Relaxed surfaces of Ga2Mo3O12 (P2/c)

Miller indices refer to the conventional cell with roughly a = 4.6 Å, b = 5.7 Å, c = 14.8 Å, beta = 90.5°. A slab's termination, or an adsorbate's site, needn't be the most stable one. Unless it was free, the lattice is the bulk crystal's, which may come from another functional.

A (011) slab with H2O added as an adsorbate (16 Ga, 2 H, 24 Mo and 97 O atoms), relaxed in r2SCAN+U with the first 40 atoms held:
139
Lattice="9.1761 0 0 -0.165 15.6369 0 0 0 25.932" pbc="T T F"
O 2.404 11.628 5.647
O 6.991 11.629 5.648
O 1.207 3.727 6.186
O 5.795 3.728 6.187
O 3.479 2.503 7.054
O 8.068 2.502 7.054
O 0.942 9.746 7.18
O 5.527 9.748 7.181
Mo 1.899 11.253 7.203
Mo 6.487 11.253 7.204
O 3.021 5.454 7.324
O 7.61 5.454 7.323
Mo 2.227 3.774 7.503
Mo 6.817 3.773 7.503
O 3.331 8.028 7.796
O 7.917 8.027 7.797
O 0.863 12.561 7.834
O 5.454 12.562 7.836
O 0.869 15.519 8.064
O 5.457 15.52 8.064
Ga 4.523 1.465 8.161
Ga 9.112 1.464 8.161
O 3.371 11.007 8.321
O 7.959 11.004 8.322
O 1.275 2.566 8.69
O 5.862 2.568 8.69
Mo 2.413 6.749 8.661
Mo 6.999 6.747 8.662
Ga 4.471 9.255 8.696
Ga 9.058 9.256 8.693
O 3.147 13.865 8.723
O 7.735 13.862 8.723
O 1.171 5.137 8.786
O 5.758 5.134 8.785
O 1.084 7.818 9.2
O 5.672 7.817 9.201
O 3.304 0.862 9.366
O 7.893 0.86 9.365
Mo 1.899 14.922 9.401
Mo 6.488 14.921 9.4
Ga 4.289 12.394 9.408
Ga 8.881 12.397 9.404
O 3.366 3.534 9.626
O 7.95 3.53 9.625
O 0.922 10.658 9.834
O 5.511 10.68 9.816
O 3.448 6.346 10.005
O 8.04 6.336 10
Ga 0.057 4.801 10.298
Ga 4.642 4.814 10.307
O 3.327 9.306 10.309
O 7.906 9.305 10.297
O 0.921 13.632 10.319
O 5.502 13.639 10.319
O 1.343 0.707 10.639
O 5.918 0.718 10.632
Mo 2.335 2.261 10.612
Mo 6.914 2.261 10.611
O 3.175 11.988 10.961
O 7.768 12.004 10.953
Mo 2.142 10.3 11.143
Mo 6.742 10.327 11.119
O 1.037 3.387 11.25
O 3.023 14.597 11.245
O 7.596 14.612 11.244
O 5.628 3.398 11.264
O 1.172 5.984 11.492
O 5.785 5.986 11.474
O 3.419 2.119 11.958
O 7.999 2.1 11.958
O 5.945 9.151 12.143
O 3.557 4.733 12.192
O 8.152 4.707 12.202
O 1.384 9.114 12.183
Mo 2.264 13.413 12.284
Mo 6.837 13.43 12.29
O 5.8 11.764 12.449
O 1.23 11.727 12.465
Mo 6.872 5.859 12.822
O 3.23 7.392 12.837
O 7.819 7.415 12.758
Mo 2.223 5.81 12.861
Ga 4.559 3.321 13.131
Ga 9.118 3.269 13.133
O 3.468 10.097 13.118
O 8.05 10.134 13.069
O 1.08 14.414 13.106
O 5.675 14.439 13.133
O 1.143 1.742 13.434
O 5.743 1.781 13.443
O 3.487 13.058 13.598
O 8.061 13.075 13.598
O 1.254 4.513 13.8
O 5.842 4.597 13.835
O 5.841 7.252 14.034
Mo 2.525 8.781 14.031
Mo 7.041 8.848 13.979
Ga 0.124 11.304 14.007
Ga 4.679 11.368 13.997
O 1.267 7.198 14.126
O 3.519 0.254 14.212
O 8.086 0.304 14.259
O 3.441 2.935 14.621
O 8.026 2.992 14.659
O 1.239 9.825 14.719
O 5.812 9.919 14.676
Ga -0.079 14.467 14.708
Mo 2.183 1.307 14.765
Mo 6.76 1.38 14.8
O 3.328 5.502 14.764
O 7.966 5.609 14.814
Ga 4.548 14.481 14.755
O 1.036 12.71 15.086
O 5.621 12.739 15.114
Ga 4.663 6.617 15.254
O 8.039 8.282 15.306
O 3.533 8.198 15.402
Ga 0.117 6.719 15.479
O 1.268 0.01 15.602
O 3.526 11.173 15.587
O 8.145 11.161 15.595
O 5.835 0.094 15.65
Mo 6.99 4.376 15.942
Mo 2.446 4.236 15.951
O 6.179 2.688 16.118
O 1.657 2.54 16.153
Mo 2.496 12.483 16.212
Mo 7.099 12.469 16.216
O 8.057 13.972 16.244
O 3.468 13.981 16.259
O 1.155 5.42 16.387
O 5.722 5.635 16.393
H 0.562 8.859 16.796
O 0.64 7.921 17.033
O 3.474 4.304 17.265
O 7.974 4.406 17.289
H 1.518 7.764 17.402
O 1.964 12.063 17.754
O 6.603 12.092 17.775

A (011) slab with H2O added as an adsorbate (16 Ga, 2 H, 24 Mo and 97 O atoms), relaxed in r2SCAN+U with the first 40 atoms held:
139
Lattice="9.1761 0 0 -0.165 15.6369 0 0 0 25.932" pbc="T T F"
O 2.404 11.628 5.647
O 6.991 11.629 5.648
O 1.207 3.727 6.186
O 5.795 3.728 6.187
O 3.479 2.503 7.054
O 8.068 2.502 7.054
O 0.942 9.746 7.18
O 5.527 9.748 7.181
Mo 1.899 11.253 7.203
Mo 6.487 11.253 7.204
O 3.021 5.454 7.324
O 7.61 5.454 7.323
Mo 2.227 3.774 7.503
Mo 6.817 3.773 7.503
O 3.331 8.028 7.796
O 7.917 8.027 7.797
O 0.863 12.561 7.834
O 5.454 12.562 7.836
O 0.869 15.519 8.064
O 5.457 15.52 8.064
Ga 4.523 1.465 8.161
Ga 9.112 1.464 8.161
O 3.371 11.007 8.321
O 7.959 11.004 8.322
O 1.275 2.566 8.69
O 5.862 2.568 8.69
Mo 2.413 6.749 8.661
Mo 6.999 6.747 8.662
Ga 4.471 9.255 8.696
Ga 9.058 9.256 8.693
O 3.147 13.865 8.723
O 7.735 13.862 8.723
O 1.171 5.137 8.786
O 5.758 5.134 8.785
O 1.084 7.818 9.2
O 5.672 7.817 9.201
O 3.304 0.862 9.366
O 7.893 0.86 9.365
Mo 1.899 14.922 9.401
Mo 6.488 14.921 9.4
Ga 4.291 12.397 9.406
Ga 8.881 12.395 9.405
O 3.362 3.531 9.625
O 7.955 3.529 9.627
O 0.924 10.668 9.829
O 5.512 10.664 9.831
O 3.448 6.342 10.004
O 8.032 6.337 10.006
Ga 0.057 4.804 10.301
Ga 4.642 4.805 10.299
O 3.323 9.306 10.305
O 7.913 9.305 10.305
O 0.92 13.632 10.321
O 5.509 13.631 10.32
O 1.336 0.71 10.638
O 5.928 0.708 10.637
Mo 2.327 2.262 10.614
Mo 6.918 2.262 10.617
O 3.179 11.998 10.96
O 7.769 11.991 10.958
Mo 2.152 10.318 11.134
Mo 6.738 10.309 11.137
O 5.628 3.392 11.247
O 3.015 14.606 11.243
O 7.615 14.598 11.237
O 1.035 3.388 11.262
O 1.16 5.99 11.47
O 5.755 5.987 11.477
O 3.403 2.116 11.967
O 8.004 2.106 11.966
O 3.532 4.714 12.182
O 8.123 4.698 12.203
O 1.382 9.145 12.179
O 5.973 9.128 12.179
Mo 2.249 13.427 12.285
Mo 6.852 13.416 12.277
O 5.813 11.743 12.457
O 1.22 11.751 12.463
Mo 6.838 5.832 12.828
Mo 2.248 5.854 12.822
O 3.229 7.406 12.79
O 7.821 7.385 12.807
O 3.475 10.116 13.106
O 8.063 10.106 13.105
O 1.077 14.431 13.116
O 5.677 14.434 13.096
Ga -0.034 3.273 13.153
Ga 4.491 3.308 13.161
O 5.702 1.762 13.403
O 1.161 1.795 13.531
O 3.478 13.071 13.597
O 8.072 13.07 13.592
O 1.191 4.606 13.817
O 5.784 4.573 13.82
Mo 2.488 8.826 14.029
Mo 7.074 8.822 14.028
Ga 0.106 11.347 14.012
Ga 4.689 11.35 14.005
O 5.845 7.247 14.072
O 1.247 7.27 14.052
O 3.472 0.265 14.182
O 8.077 0.282 14.196
O 7.958 2.964 14.646
Mo 6.759 1.362 14.727
O 3.399 2.99 14.673
O 3.268 5.567 14.73
O 1.252 9.897 14.707
O 5.832 9.891 14.7
Ga -0.064 14.49 14.725
Ga 4.537 14.486 14.683
O 7.865 5.541 14.764
Mo 2.214 1.337 14.87
O 1.039 12.744 15.11
O 5.618 12.742 15.087
Ga 4.615 6.642 15.265
Ga 0.029 6.664 15.266
O 3.525 8.239 15.362
O 8.108 8.24 15.367
O 5.83 0.084 15.611
O 3.537 11.203 15.605
O 8.127 11.186 15.589
O 1.234 0.047 15.655
Mo 6.895 4.328 15.928
Mo 2.275 4.359 15.924
O 1.392 2.772 16.041
O 6.084 2.636 16.09
Mo 2.513 12.52 16.218
Mo 7.085 12.494 16.209
O 3.488 14.034 16.243
O 8.038 14.001 16.233
O 5.65 5.597 16.382
O 1.074 5.679 16.399
H 4.286 1.658 16.742
O 3.434 1.193 16.794
H 3.638 0.26 16.977
O 3.314 4.344 17.236
O 7.908 4.353 17.25
O 6.571 12.126 17.765
O 2.006 12.157 17.776

A (011) slab with H2O added as an adsorbate (16 Ga, 2 H, 24 Mo and 97 O atoms), relaxed in r2SCAN+U with the first 40 atoms held:
139
Lattice="9.1761 0 0 -0.165 15.6369 0 0 0 25.932" pbc="T T F"
O 2.404 11.628 5.647
O 6.991 11.629 5.648
O 1.207 3.727 6.186
O 5.795 3.728 6.187
O 3.479 2.503 7.054
O 8.068 2.502 7.054
O 0.942 9.746 7.18
O 5.527 9.748 7.181
Mo 1.899 11.253 7.203
Mo 6.487 11.253 7.204
O 3.021 5.454 7.324
O 7.61 5.454 7.323
Mo 2.227 3.774 7.503
Mo 6.817 3.773 7.503
O 3.331 8.028 7.796
O 7.917 8.027 7.797
O 0.863 12.561 7.834
O 5.454 12.562 7.836
O 0.869 15.519 8.064
O 5.457 15.52 8.064
Ga 4.523 1.465 8.161
Ga 9.112 1.464 8.161
O 3.371 11.007 8.321
O 7.959 11.004 8.322
O 1.275 2.566 8.69
O 5.862 2.568 8.69
Mo 2.413 6.749 8.661
Mo 6.999 6.747 8.662
Ga 4.471 9.255 8.696
Ga 9.058 9.256 8.693
O 3.147 13.865 8.723
O 7.735 13.862 8.723
O 1.171 5.137 8.786
O 5.758 5.134 8.785
O 1.084 7.818 9.2
O 5.672 7.817 9.201
O 3.304 0.862 9.366
O 7.893 0.86 9.365
Mo 1.899 14.922 9.401
Mo 6.488 14.921 9.4
Ga 4.289 12.393 9.408
Ga 8.882 12.396 9.404
O 3.366 3.534 9.625
O 7.95 3.531 9.625
O 0.921 10.658 9.834
O 5.511 10.68 9.817
O 3.447 6.345 10.005
O 8.04 6.335 10
Ga 0.057 4.802 10.298
Ga 4.642 4.814 10.306
O 3.326 9.306 10.309
O 7.905 9.304 10.296
O 0.921 13.632 10.319
O 5.503 13.639 10.32
O 1.341 0.708 10.638
O 5.919 0.717 10.632
Mo 2.334 2.261 10.612
Mo 6.914 2.261 10.611
O 3.173 11.989 10.961
O 7.766 12.004 10.953
Mo 2.141 10.297 11.145
Mo 6.741 10.325 11.119
O 3.021 14.598 11.245
O 7.596 14.612 11.244
O 1.037 3.388 11.25
O 5.627 3.397 11.263
O 1.17 5.986 11.494
O 5.782 5.986 11.473
O 3.419 2.118 11.958
O 7.998 2.101 11.959
O 5.941 9.148 12.141
O 3.555 4.732 12.191
O 8.151 4.706 12.201
O 1.38 9.113 12.183
Mo 2.262 13.413 12.281
Mo 6.834 13.429 12.287
O 5.797 11.763 12.447
O 1.226 11.729 12.462
Mo 6.87 5.859 12.821
O 3.225 7.391 12.837
O 7.817 7.414 12.756
Mo 2.225 5.812 12.86
Ga 4.558 3.319 13.128
Ga 9.118 3.272 13.135
O 3.463 10.097 13.115
O 8.043 10.136 13.064
O 1.078 14.414 13.105
O 5.674 14.438 13.132
O 1.14 1.743 13.432
O 5.741 1.778 13.442
O 3.484 13.058 13.597
O 8.06 13.072 13.596
O 1.252 4.516 13.802
O 5.84 4.595 13.834
O 5.84 7.252 14.034
Mo 2.516 8.786 14.038
Mo 7.036 8.848 13.977
Ga 0.113 11.312 14
Ga 4.673 11.367 13.993
O 1.264 7.203 14.134
O 3.517 0.253 14.211
O 8.083 0.301 14.255
O 3.439 2.935 14.619
O 8.022 2.99 14.66
O 1.236 9.837 14.711
O 5.808 9.92 14.674
Ga -0.08 14.466 14.707
Mo 2.181 1.307 14.763
Mo 6.759 1.379 14.797
O 3.326 5.504 14.764
O 7.958 5.608 14.811
Ga 4.545 14.48 14.754
O 1.031 12.712 15.087
O 5.617 12.74 15.112
Ga 4.657 6.625 15.254
O 8.042 8.288 15.3
O 3.537 8.206 15.399
Ga 0.108 6.713 15.475
O 1.265 0.01 15.601
O 5.834 0.093 15.648
O 3.524 11.175 15.586
O 8.139 11.162 15.593
Mo 2.444 4.235 15.947
Mo 6.98 4.375 15.939
O 6.172 2.687 16.115
O 1.654 2.539 16.15
Mo 2.492 12.482 16.211
Mo 7.094 12.47 16.214
O 8.054 13.972 16.242
O 3.463 13.98 16.257
O 1.148 5.415 16.384
O 5.715 5.637 16.39
H 0.471 8.803 16.968
O 0.543 7.847 17.102
O 3.469 4.303 17.264
O 7.965 4.407 17.286
H 1.351 7.638 17.585
O 1.963 12.067 17.756
O 6.6 12.09 17.775

A (011) slab with NH3 added as an adsorbate (16 Ga, 3 H, 24 Mo, 1 N and 96 O atoms), relaxed in r2SCAN+U with the first 40 atoms held:
140
Lattice="9.1761 0 0 -0.165 15.6369 0 0 0 25.932" pbc="T T F"
O 2.404 11.628 5.647
O 6.991 11.629 5.648
O 1.207 3.727 6.186
O 5.795 3.728 6.187
O 3.479 2.503 7.054
O 8.068 2.502 7.054
O 0.942 9.746 7.18
O 5.527 9.748 7.181
Mo 1.899 11.253 7.203
Mo 6.487 11.253 7.204
O 3.021 5.454 7.324
O 7.61 5.454 7.323
Mo 2.227 3.774 7.503
Mo 6.817 3.773 7.503
O 3.331 8.028 7.796
O 7.917 8.027 7.797
O 0.863 12.561 7.834
O 5.454 12.562 7.836
O 0.869 15.519 8.064
O 5.457 15.52 8.064
Ga 4.523 1.465 8.161
Ga 9.112 1.464 8.161
O 3.371 11.007 8.321
O 7.959 11.004 8.322
O 1.275 2.566 8.69
O 5.862 2.568 8.69
Mo 2.413 6.749 8.661
Mo 6.999 6.747 8.662
Ga 4.471 9.255 8.696
Ga 9.058 9.256 8.693
O 3.147 13.865 8.723
O 7.735 13.862 8.723
O 1.171 5.137 8.786
O 5.758 5.134 8.785
O 1.084 7.818 9.2
O 5.672 7.817 9.201
O 3.304 0.862 9.366
O 7.893 0.86 9.365
Mo 1.899 14.922 9.401
Mo 6.488 14.921 9.4
Ga 4.289 12.39 9.409
Ga 8.881 12.396 9.405
O 3.366 3.535 9.626
O 7.95 3.531 9.626
O 0.92 10.655 9.834
O 5.51 10.686 9.813
O 3.448 6.347 10.006
O 8.04 6.334 10
Ga 0.059 4.802 10.299
Ga 4.641 4.816 10.306
O 3.326 9.306 10.309
O 7.903 9.302 10.294
O 0.922 13.63 10.319
O 5.501 13.64 10.32
O 1.342 0.706 10.638
O 5.917 0.72 10.631
Mo 2.335 2.26 10.612
Mo 6.914 2.261 10.611
O 3.17 11.985 10.96
O 7.765 12.007 10.952
Mo 2.137 10.293 11.145
Mo 6.74 10.325 11.116
O 1.037 3.385 11.248
O 3.022 14.595 11.245
O 7.592 14.615 11.243
O 5.628 3.398 11.266
O 1.17 5.984 11.497
O 5.787 5.984 11.474
O 3.422 2.117 11.955
O 7.997 2.1 11.96
O 5.927 9.15 12.127
O 3.558 4.735 12.193
O 8.153 4.706 12.209
O 1.378 9.102 12.179
Mo 2.261 13.408 12.277
Mo 6.828 13.429 12.283
O 5.791 11.766 12.444
O 1.224 11.721 12.46
Mo 6.874 5.861 12.822
O 3.221 7.388 12.848
O 7.815 7.417 12.759
Mo 2.218 5.801 12.868
Ga 4.566 3.323 13.122
Ga 9.116 3.262 13.136
O 3.456 10.093 13.118
O 8.033 10.137 13.057
O 1.074 14.407 13.097
O 5.673 14.437 13.136
O 1.14 1.738 13.437
O 5.749 1.782 13.446
O 3.481 13.048 13.595
O 8.054 13.07 13.594
O 1.259 4.497 13.793
O 5.85 4.597 13.841
O 5.828 7.253 14.026
Mo 2.513 8.779 14.035
Mo 7.02 8.85 13.974
Ga 0.109 11.301 13.996
Ga 4.662 11.372 13.99
O 3.524 0.24 14.201
O 1.263 7.185 14.152
O 8.081 0.304 14.261
O 3.45 2.92 14.604
O 8.03 2.996 14.672
O 1.225 9.821 14.702
O 5.792 9.929 14.667
Ga -0.09 14.453 14.697
Mo 2.184 1.285 14.762
Mo 6.762 1.385 14.805
O 3.333 5.489 14.77
O 7.969 5.623 14.83
Ga 4.551 14.482 14.759
O 1.025 12.703 15.083
O 5.61 12.742 15.117
Ga 4.65 6.627 15.252
O 8.003 8.303 15.305
O 3.52 8.199 15.415
Ga 0.129 6.712 15.519
O 3.512 11.174 15.591
O 8.13 11.161 15.586
O 1.101 15.619 15.585
O 5.832 0.105 15.659
Mo 6.984 4.391 15.946
Mo 2.484 4.196 15.953
O 6.178 2.704 16.123
O 1.705 2.486 16.173
Mo 2.484 12.485 16.211
Mo 7.089 12.467 16.214
O 8.048 13.968 16.242
O 3.461 13.98 16.255
O 1.157 5.325 16.375
O 5.717 5.653 16.393
H 1.562 8.09 17.143
N 0.585 7.807 17.181
H 0.014 8.646 17.227
O 3.505 4.279 17.273
O 7.956 4.441 17.306
O 1.956 12.079 17.759
O 6.603 12.078 17.777
H 0.457 7.253 18.023

A (011) slab with NH3 added as an adsorbate (16 Ga, 3 H, 24 Mo, 1 N and 96 O atoms), relaxed in r2SCAN+U with the first 40 atoms held:
140
Lattice="9.1761 0 0 -0.165 15.6369 0 0 0 25.932" pbc="T T F"
O 2.404 11.628 5.647
O 6.991 11.629 5.648
O 1.207 3.727 6.186
O 5.795 3.728 6.187
O 3.479 2.503 7.054
O 8.068 2.502 7.054
O 0.942 9.746 7.18
O 5.527 9.748 7.181
Mo 1.899 11.253 7.203
Mo 6.487 11.253 7.204
O 3.021 5.454 7.324
O 7.61 5.454 7.323
Mo 2.227 3.774 7.503
Mo 6.817 3.773 7.503
O 3.331 8.028 7.796
O 7.917 8.027 7.797
O 0.863 12.561 7.834
O 5.454 12.562 7.836
O 0.869 15.519 8.064
O 5.457 15.52 8.064
Ga 4.523 1.465 8.161
Ga 9.112 1.464 8.161
O 3.371 11.007 8.321
O 7.959 11.004 8.322
O 1.275 2.566 8.69
O 5.862 2.568 8.69
Mo 2.413 6.749 8.661
Mo 6.999 6.747 8.662
Ga 4.471 9.255 8.696
Ga 9.058 9.256 8.693
O 3.147 13.865 8.723
O 7.735 13.862 8.723
O 1.171 5.137 8.786
O 5.758 5.134 8.785
O 1.084 7.818 9.2
O 5.672 7.817 9.201
O 3.304 0.862 9.366
O 7.893 0.86 9.365
Mo 1.899 14.922 9.401
Mo 6.488 14.921 9.4
Ga 4.289 12.391 9.408
Ga 8.882 12.396 9.404
O 3.367 3.535 9.626
O 7.95 3.531 9.626
O 0.92 10.655 9.834
O 5.51 10.684 9.812
O 3.448 6.346 10.006
O 8.041 6.334 10
Ga 0.059 4.802 10.299
Ga 4.641 4.816 10.307
O 3.326 9.306 10.309
O 7.903 9.303 10.294
O 0.921 13.631 10.319
O 5.502 13.64 10.32
O 1.343 0.707 10.639
O 5.918 0.719 10.631
Mo 2.335 2.261 10.612
Mo 6.914 2.261 10.611
O 3.171 11.986 10.96
O 7.765 12.006 10.952
Mo 2.138 10.293 11.146
Mo 6.74 10.325 11.116
O 1.037 3.386 11.249
O 3.022 14.596 11.245
O 7.593 14.614 11.244
O 5.628 3.398 11.266
O 1.171 5.984 11.498
O 5.788 5.986 11.473
O 3.421 2.118 11.956
O 7.998 2.099 11.96
O 5.929 9.151 12.129
O 3.559 4.737 12.194
O 8.154 4.706 12.208
O 1.378 9.103 12.179
Mo 2.261 13.408 12.278
Mo 6.83 13.428 12.285
O 5.792 11.766 12.443
O 1.224 11.722 12.46
Mo 6.875 5.864 12.821
O 3.223 7.388 12.849
O 7.816 7.419 12.756
Mo 2.217 5.802 12.869
Ga 4.568 3.324 13.124
Ga 9.116 3.264 13.136
O 3.457 10.095 13.116
O 8.035 10.139 13.058
O 1.075 14.407 13.099
O 5.674 14.438 13.135
O 1.141 1.739 13.438
O 5.75 1.783 13.447
O 3.482 13.051 13.595
O 8.055 13.071 13.596
O 1.259 4.499 13.795
O 5.851 4.599 13.841
O 5.831 7.252 14.024
Mo 2.517 8.779 14.035
Mo 7.023 8.852 13.974
Ga 0.113 11.3 13.997
Ga 4.664 11.371 13.989
O 3.524 0.241 14.202
O 1.263 7.188 14.151
O 8.083 0.305 14.265
O 3.451 2.922 14.607
O 8.03 2.997 14.67
O 1.228 9.822 14.702
O 5.793 9.928 14.667
Ga -0.088 14.455 14.699
Mo 2.186 1.287 14.762
Mo 6.761 1.385 14.807
O 3.331 5.49 14.772
O 7.977 5.623 14.83
Ga 4.55 14.479 14.757
O 1.026 12.702 15.083
O 5.612 12.74 15.115
Ga 4.653 6.625 15.247
O 8.002 8.301 15.306
O 3.526 8.199 15.413
Ga 0.135 6.712 15.523
O 3.515 11.172 15.589
O 8.134 11.158 15.589
O 1.104 15.622 15.589
O 5.83 0.102 15.656
Mo 6.99 4.391 15.944
Mo 2.483 4.198 15.956
O 6.183 2.702 16.124
O 1.702 2.492 16.173
Mo 2.486 12.482 16.211
Mo 7.091 12.464 16.213
O 8.049 13.966 16.242
O 3.462 13.977 16.256
O 1.159 5.331 16.382
O 5.721 5.652 16.39
H 0.222 8.753 17.111
N 0.601 7.812 17.174
O 3.507 4.28 17.275
O 7.959 4.442 17.306
H 1.611 7.876 17.267
O 1.957 12.072 17.758
O 6.602 12.078 17.775
H 0.251 7.363 18.016

A (011) slab (16 Ga, 24 Mo and 96 O atoms), relaxed in r2SCAN+U with the first 40 atoms held:
136
Lattice="9.1761 0 0 -0.165 15.6369 0 0 0 25.932" pbc="T T F"
O 2.404 11.628 5.647
O 6.991 11.629 5.648
O 1.207 3.727 6.186
O 5.795 3.728 6.187
O 3.479 2.503 7.054
O 8.068 2.502 7.054
O 0.942 9.746 7.18
O 5.527 9.748 7.181
Mo 1.899 11.253 7.203
Mo 6.487 11.253 7.204
O 3.021 5.454 7.324
O 7.61 5.454 7.323
Mo 2.227 3.774 7.503
Mo 6.817 3.773 7.503
O 3.331 8.028 7.796
O 7.917 8.027 7.797
O 0.863 12.561 7.834
O 5.454 12.562 7.836
O 0.869 15.519 8.064
O 5.457 15.52 8.064
Ga 4.523 1.465 8.161
Ga 9.112 1.464 8.161
O 3.371 11.007 8.321
O 7.959 11.004 8.322
O 1.275 2.566 8.69
O 5.862 2.568 8.69
Mo 2.413 6.749 8.661
Mo 6.999 6.747 8.662
Ga 4.471 9.255 8.696
Ga 9.058 9.256 8.693
O 3.147 13.865 8.723
O 7.735 13.862 8.723
O 1.171 5.137 8.786
O 5.758 5.134 8.785
O 1.084 7.818 9.2
O 5.672 7.817 9.201
O 3.304 0.862 9.366
O 7.893 0.86 9.365
Mo 1.899 14.922 9.401
Mo 6.488 14.921 9.4
Ga 4.291 12.399 9.406
Ga 8.88 12.398 9.406
O 3.364 3.531 9.621
O 7.953 3.53 9.621
O 0.925 10.665 9.834
O 5.513 10.665 9.834
O 3.449 6.343 10.003
O 8.036 6.341 10.003
Ga 0.054 4.807 10.298
Ga 4.642 4.807 10.298
O 3.325 9.309 10.305
O 7.914 9.308 10.305
O 0.918 13.636 10.319
O 5.506 13.636 10.319
O 1.336 0.714 10.635
O 5.924 0.713 10.634
Mo 2.329 2.263 10.611
Mo 6.916 2.262 10.611
O 3.184 11.997 10.961
O 7.772 11.996 10.962
Mo 2.154 10.318 11.137
Mo 6.744 10.318 11.136
O 3.018 14.606 11.244
O 7.605 14.605 11.243
O 1.039 3.396 11.252
O 5.627 3.396 11.253
O 1.173 5.997 11.472
O 5.761 5.997 11.472
O 3.412 2.112 11.96
O 8 2.111 11.96
O 3.546 4.713 12.179
O 8.134 4.712 12.179
O 1.402 9.14 12.189
O 5.99 9.14 12.188
Mo 2.265 13.427 12.296
Mo 6.853 13.427 12.297
O 1.235 11.75 12.471
O 5.824 11.75 12.471
Mo 2.257 5.846 12.821
Mo 6.845 5.846 12.821
O 3.248 7.395 12.797
O 7.837 7.394 12.797
Ga 4.531 3.302 13.134
Ga 9.119 3.301 13.134
O 3.501 10.109 13.113
O 8.089 10.108 13.114
O 1.094 14.437 13.126
O 5.682 14.437 13.126
O 1.137 1.767 13.428
O 5.724 1.766 13.428
O 3.495 13.08 13.599
O 8.082 13.08 13.598
O 1.221 4.578 13.812
O 5.809 4.578 13.811
Mo 2.519 8.824 14.032
Mo 7.107 8.823 14.032
Ga 0.127 11.348 14.026
Ga 4.716 11.347 14.026
O 1.28 7.248 14.067
O 5.868 7.247 14.066
O 3.502 0.291 14.231
O 8.09 0.29 14.231
O 3.415 2.972 14.647
O 8.002 2.972 14.647
O 3.31 5.542 14.742
O 7.898 5.542 14.742
O 1.273 9.883 14.71
O 5.86 9.882 14.71
Ga -0.05 14.49 14.738
Ga 4.538 14.49 14.738
Mo 2.174 1.361 14.77
Mo 6.761 1.36 14.769
O 1.049 12.742 15.11
O 5.637 12.741 15.111
Ga 0.061 6.644 15.271
Ga 4.65 6.644 15.271
O 3.551 8.226 15.368
O 8.138 8.226 15.368
O 1.256 0.082 15.635
O 5.844 0.081 15.635
O 3.555 11.184 15.597
O 8.143 11.187 15.597
Mo 2.356 4.336 15.928
Mo 6.944 4.335 15.928
O 1.563 2.656 16.107
O 6.15 2.654 16.107
Mo 2.52 12.493 16.228
Mo 7.108 12.495 16.229
O 3.479 13.999 16.252
O 8.067 14.001 16.252
O 1.106 5.608 16.379
O 5.693 5.606 16.379
O 3.378 4.382 17.244
O 7.965 4.38 17.245
O 2.015 12.116 17.783
O 6.604 12.119 17.785
